Relaxed point defects in Ag3Hg2In3Te8 (P-4)

Each is one defect in a periodic cell, named by the atoms that it adds and removes. Nearby atoms may have rearranged, and its site needn't be the most stable one. Unless it was free, the lattice is the bulk crystal's, which may come from another functional.

One interstitial C atom (Ag12CHg8In12Te32, charge +3, atomic moments summing to 0.6 μB), loosely relaxed in r2SCAN+rVV10:
65
Lattice="-12.9762 0 0 0 -12.9762 0 -6.4881 -6.4881 12.8303" pbc="T T T"
In -3.304 -9.712 0.018
In -3.229 -3.244 0.049
Te -7.963 -8.037 1.43
Te -1.65 -7.933 1.419
Te -7.962 -1.694 1.424
Te -4.92 -11.349 1.624
Te -11.356 -4.903 1.605
Te -4.912 -4.815 1.647
Te -1.596 -1.672 1.727
Te -11.228 -11.121 1.933
In -9.685 -13.363 3.09
Ag -6.655 -9.787 3.081
Ag -13.555 -9.694 3.088
In -9.65 -6.559 3.072
In -3.296 -12.978 3.198
In -3.323 -6.541 3.166
Ag -12.935 -3.329 3.182
Ag -6.633 -3.316 3.188
C -10.362 -10.25 3.671
Te -8.64 -11.116 4.537
Te -11.218 -8.522 4.526
Te -5.009 -14.617 4.708
Te -4.992 -8.203 4.67
Te -14.604 -4.912 4.71
Te -11.396 -14.714 4.795
Te -14.603 -11.444 4.828
Te -8.144 -4.942 4.782
Hg -3.249 -16.17 6.319
Hg -3.279 -9.693 6.252
Hg -6.282 -6.357 6.312
Hg -12.892 -12.984 6.424
Hg -9.738 -3.317 6.421
Hg -6.115 -13.192 6.793
Hg -13.348 -6.219 6.762
Hg -9.832 -9.431 6.982
Te -14.579 -14.591 8
Te -8.157 -14.595 8.067
Te -11.308 -11.437 8.145
Te -4.805 -11.223 8.139
Te -14.632 -8.24 8.08
Te -7.935 -7.879 8.132
Te -11.287 -4.971 8.132
Te -4.756 -4.864 8.08
In -12.977 -16.229 9.611
In -6.483 -16.245 9.615
Ag -16.2 -12.997 9.563
Ag -16.168 -6.529 9.616
Ag -9.659 -12.974 9.72
In -12.934 -9.77 9.707
In -6.503 -9.655 9.748
Ag -9.646 -6.473 9.778
Te -14.569 -17.906 11.215
Te -17.824 -14.568 11.166
Te -11.355 -14.582 11.186
Te -14.578 -11.456 11.205
Te -8.047 -17.812 11.347
Te -8.081 -11.356 11.283
Te -11.31 -8.096 11.252
Te -17.776 -8.022 11.314
In -16.135 -16.153 12.726
Ag -19.323 -12.919 12.722
Ag -12.801 -12.86 12.74
Ag -6.738 -6.746 12.705
Ag -12.883 -19.404 12.753
In -16.202 -9.831 12.784
